Relaxed structures: In0.25Al0.3125Ga0.4375As/In0.5625Al0.4375As0.75P0.25 on InP(001)

Each layer is strained to the substrate's lattice, and an alloy is one quasirandom cell.

A superlattice of the two layers (Al17As41Ga11In20P7), relaxed in r2SCAN:
96
Lattice="8.3226 0 0 0 8.3226 0 0 0 34.3227" pbc="T T T"
In 8.278 0.006 0.725
Ga 4.224 4.166 0.677
Al 8.279 4.16 0.673
In 4.212 8.315 0.675
As 2.075 4.229 1.973
As 6.264 4.16 2.131
As 2.096 8.233 2.191
As 6.23 0.002 2.332
Ga 2.07 6.172 3.519
In 2.064 2.135 3.556
Ga 6.252 2.134 3.596
Ga 6.254 6.188 3.584
As 4.148 6.13 4.895
As 4.245 2.184 4.988
As 0.013 6.224 4.966
As 8.236 2.084 5.059
Ga 4.173 4.18 6.383
Ga 8.313 4.176 6.374
In 4.169 8.296 6.392
Al 8.311 8.3 6.392
As 2.078 4.16 7.733
As 6.247 4.17 7.747
As 1.979 0 7.86
As 6.34 8.31 7.874
Al 2.059 6.197 9.145
Al 2.061 2.125 9.155
Al 6.263 2.124 9.164
Ga 6.262 6.192 9.153
As 0.005 2.198 10.54
As 4.158 2.171 10.49
As 8.317 6.127 10.516
As 4.167 6.157 10.464
Ga 4.172 4.184 11.938
Al 8.315 4.18 12.002
In 4.18 8.308 11.97
In 8.308 8.307 11.975
As 2.103 4.261 13.326
As 6.219 4.166 13.369
As 2.083 8.218 13.505
As 6.243 0.006 13.562
Ga 6.22 2.135 14.83
Ga 6.226 6.196 14.828
In 2.102 2.122 14.855
Ga 2.103 6.196 14.878
As 8.294 6.14 16.203
As 4.271 2.088 16.325
As 8.213 2.185 16.257
As 4.197 6.235 16.268
Al 4.203 4.169 17.638
Al 8.271 4.169 17.669
Al 4.245 8.321 17.663
In 8.232 8.316 17.705
As 2.09 4.174 18.911
As 2.203 8.307 19.014
As 6.219 4.094 19.063
P 6.099 0.075 19.162
In 2.151 2.113 20.516
Al 6.15 2.071 20.504
In 2.162 6.204 20.565
In 6.16 6.25 20.577
As 8.215 2.075 21.861
P 4.261 2.19 21.975
As 0.005 6.249 22.031
P 4.159 6.141 22.151
In 4.174 0.056 23.435
Al 4.182 4.113 23.417
In 8.314 0.057 23.516
In 8.307 4.108 23.513
As 2.217 4.057 24.922
As 6.105 4.064 24.942
As 2.108 0.099 25.037
As 6.218 0.092 25.055
Al 2.13 2.107 26.423
Al 6.194 2.112 26.423
In 2.166 6.215 26.472
In 6.164 6.208 26.457
As 8.319 2.189 27.715
As 4.165 2.071 27.852
As 8.309 6.158 27.936
P 4.184 6.262 28.057
Al 4.174 4.162 29.216
Al 4.213 0.013 29.297
In 8.263 0.077 29.314
Al 8.302 4.108 29.253
As 2.093 4.136 30.527
As 6.218 4.032 30.598
As 2.191 0.015 30.685
P 6.114 0.124 30.749
Al 6.157 2.089 32.137
In 6.181 6.228 32.059
In 2.151 2.134 32.198
In 2.139 6.18 32.155
As 8.202 2.169 33.549
P 4.279 2.188 33.622
P 4.201 6.13 33.645
As 8.284 6.157 33.595
